Relaxed structures: Fm-3m Co(100) on Fm-3m HgF2(100)

5 cells of Co(100) on 2 of HgF2(100), with [031] along [001]; the film is strained by +0.0% and +0.0% in the plane and −0.1% along its normal. The learned potential PET-MAD placed the film on the substrate, for up to three pairs of terminations. DFT then relaxed up to 6 Å on each side of the interface, with the rest of the substrate held and the rest of the film rigid, and the same atoms of each slab alone.

The interface (Co35F32Hg16), relaxed in r2SCAN+rVV10:
83
Lattice="3.9174 3.9174 0 -3.9174 3.9174 0 0 0 48" pbc="T T F"
F -1.977 4.427 7.351
F 1.94 4.427 7.351
Hg -1.966 2.237 8.478
Hg 1.951 2.237 8.478
F -0.007 1.932 9.902
F -1.965 3.822 9.95
F 1.953 3.822 9.95
F -0.007 5.849 9.902
Hg -0.002 3.913 11.303
Hg -0.002 7.831 11.303
F 0 1.959 12.684
F -1.959 3.917 12.684
F 1.959 3.917 12.684
F 0 5.876 12.684
Hg -1.959 1.959 14.069
Hg 1.959 1.959 14.069
F 0 1.959 15.454
F -1.959 3.917 15.454
F 1.959 3.917 15.454
F 0 5.876 15.454
Hg 0 0 16.84
Hg 0 3.917 16.84
F 0 1.959 18.224
F -1.959 3.917 18.224
F 1.959 3.917 18.224
F 0 5.876 18.224
Hg -1.959 1.959 19.61
Hg 1.959 1.959 19.61
F 0 1.959 20.994
F -1.959 3.917 20.994
F 1.959 3.917 20.994
F 0 5.876 20.994
Hg 0 0 22.38
Hg 0 3.917 22.38
F 0.004 1.958 23.765
F -1.96 3.916 23.764
F 1.961 3.92 23.766
F -0.002 5.877 23.765
Hg -1.956 1.96 25.147
Hg -1.956 5.877 25.144
F 0.009 1.991 26.53
F -1.926 3.916 26.529
F 1.934 3.925 26.532
F -0.001 5.85 26.53
Hg -3.912 3.92 27.873
Hg 0.004 3.919 27.965
F -1.954 1.961 28.563
F 1.962 1.964 28.563
Co 0.791 2.317 30.103
Co -1.599 3.132 30.103
Co 1.607 4.707 30.103
Co -0.784 5.523 30.103
Co -3.913 3.92 30.386
Co 0.004 3.92 31.815
Co -0.79 1.612 31.89
Co 2.312 3.126 31.89
Co -2.304 4.714 31.89
Co 0.798 6.228 31.89
Co 0.78 2.356 33.625
Co -1.56 3.144 33.625
Co -3.913 3.92 33.603
Co 1.568 4.696 33.625
Co -0.772 5.484 33.625
Co -0.78 1.569 35.362
Co 2.354 3.136 35.362
Co 0.004 3.92 35.362
Co -2.347 4.703 35.362
Co 0.787 6.27 35.362
Co 0.787 2.353 37.112
Co -1.563 3.136 37.112
Co -3.913 3.92 37.112
Co 1.571 4.703 37.112
Co -0.78 5.487 37.112
Co -0.78 1.569 38.862
Co 2.354 3.136 38.862
Co 0.004 3.92 38.862
Co -2.347 4.703 38.862
Co 0.787 6.27 38.862
Co 0.787 2.353 40.612
Co -1.563 3.136 40.612
Co -3.913 3.92 40.612
Co 1.571 4.703 40.612
Co -0.78 5.487 40.612

The strained slab of Fm-3m Co(100) alone (Co35), relaxed in r2SCAN+rVV10:
35
Lattice="3.9174 3.9174 0 -3.9174 3.9174 0 0 0 24" pbc="T T F"
Co 0.787 2.353 6.799
Co -1.563 3.136 6.799
Co -3.914 3.919 6.799
Co 1.57 4.703 6.799
Co -0.78 5.486 6.799
Co -0.78 1.569 8.497
Co 2.354 3.136 8.497
Co 0.003 3.919 8.497
Co -2.347 4.703 8.497
Co 0.787 6.27 8.497
Co 0.787 2.353 10.256
Co -1.563 3.136 10.256
Co -3.914 3.919 10.256
Co 1.57 4.703 10.256
Co -0.78 5.486 10.256
Co -0.78 1.569 12
Co 2.354 3.136 12
Co 0.003 3.919 12
Co -2.347 4.703 12
Co 0.787 6.27 12
Co 0.787 2.353 13.75
Co -1.563 3.136 13.75
Co -3.914 3.919 13.75
Co 1.57 4.703 13.75
Co -0.78 5.486 13.75
Co -0.78 1.569 15.501
Co 2.354 3.136 15.501
Co 0.003 3.919 15.501
Co -2.347 4.703 15.501
Co 0.787 6.27 15.501
Co 0.787 2.353 17.251
Co -1.563 3.136 17.251
Co -3.914 3.919 17.251
Co 1.57 4.703 17.251
Co -0.78 5.486 17.251
